Relaxed structures from a DFT study of the reaction HCl* → Cl* + H* on Rh(111) precovered with 6.0 N per nm²

They can include metastable forms and reference structures, such as a clean host or a free molecule. Learned potentials proposed many of the starting structures, and made any amorphous part.

A slab (N6Rh64), relaxed in rev-vdW-DF2 with the first 32 atoms held:
70
Lattice="10.7803 0 0 -5.3901 9.336 0 0 0 22.5" pbc="T T F"
Rh 0 1.556 6
Rh 2.695 1.556 6
Rh 5.39 1.556 6
Rh 8.085 1.556 6
Rh -1.347 3.89 6
Rh 1.347 3.89 6
Rh 4.043 3.89 6
Rh 6.738 3.89 6
Rh -2.695 6.224 6
Rh 0 6.224 6
Rh 2.695 6.224 6
Rh 5.39 6.224 6
Rh -4.043 8.558 6
Rh -1.348 8.558 6
Rh 1.348 8.558 6
Rh 4.043 8.558 6
Rh 1.347 0.778 8.2
Rh 4.043 0.778 8.2
Rh 6.738 0.778 8.2
Rh 9.433 0.778 8.2
Rh 0 3.112 8.2
Rh 2.695 3.112 8.2
Rh 5.39 3.112 8.2
Rh 8.085 3.112 8.2
Rh -1.347 5.446 8.2
Rh 1.347 5.446 8.2
Rh 4.043 5.446 8.2
Rh 6.738 5.446 8.2
Rh -2.695 7.78 8.2
Rh 0 7.78 8.2
Rh 2.695 7.78 8.2
Rh 5.39 7.78 8.2
Rh 8.076 0.011 10.346
Rh 6.726 2.332 10.333
Rh 2.696 4.682 10.333
Rh -4.035 6.995 10.333
Rh 5.389 0.008 10.368
Rh 1.357 2.335 10.359
Rh 4.04 2.339 10.383
Rh 9.429 2.339 10.362
Rh 0.016 4.674 10.351
Rh 5.389 4.667 10.366
Rh 8.085 4.663 10.384
Rh -1.349 6.996 10.362
Rh 1.352 7.003 10.367
Rh 4.046 7.004 10.391
Rh -2.697 9.32 10.353
Rh 5.388 9.329 10.357
Rh -0.005 1.556 12.547
Rh 2.667 1.505 12.638
Rh 8.133 1.589 12.594
Rh 1.337 3.819 12.593
Rh -1.295 3.896 12.638
Rh 4.035 3.934 12.593
Rh 6.699 3.879 12.592
Rh -0.079 6.247 12.636
Rh 5.415 6.2 12.602
Rh 1.365 8.478 12.631
Rh -4.098 8.595 12.594
Rh -1.294 8.607 12.633
Rh 4.009 8.616 12.633
Rh 5.377 1.543 12.788
Rh -2.687 6.222 12.781
Rh 2.689 6.238 12.806
N 6.849 2.387 13.712
N 2.654 4.537 13.716
N 6.631 7.089 13.713
N 3.939 0.737 13.816
N -1.273 5.384 13.818
N 2.713 7.892 13.817
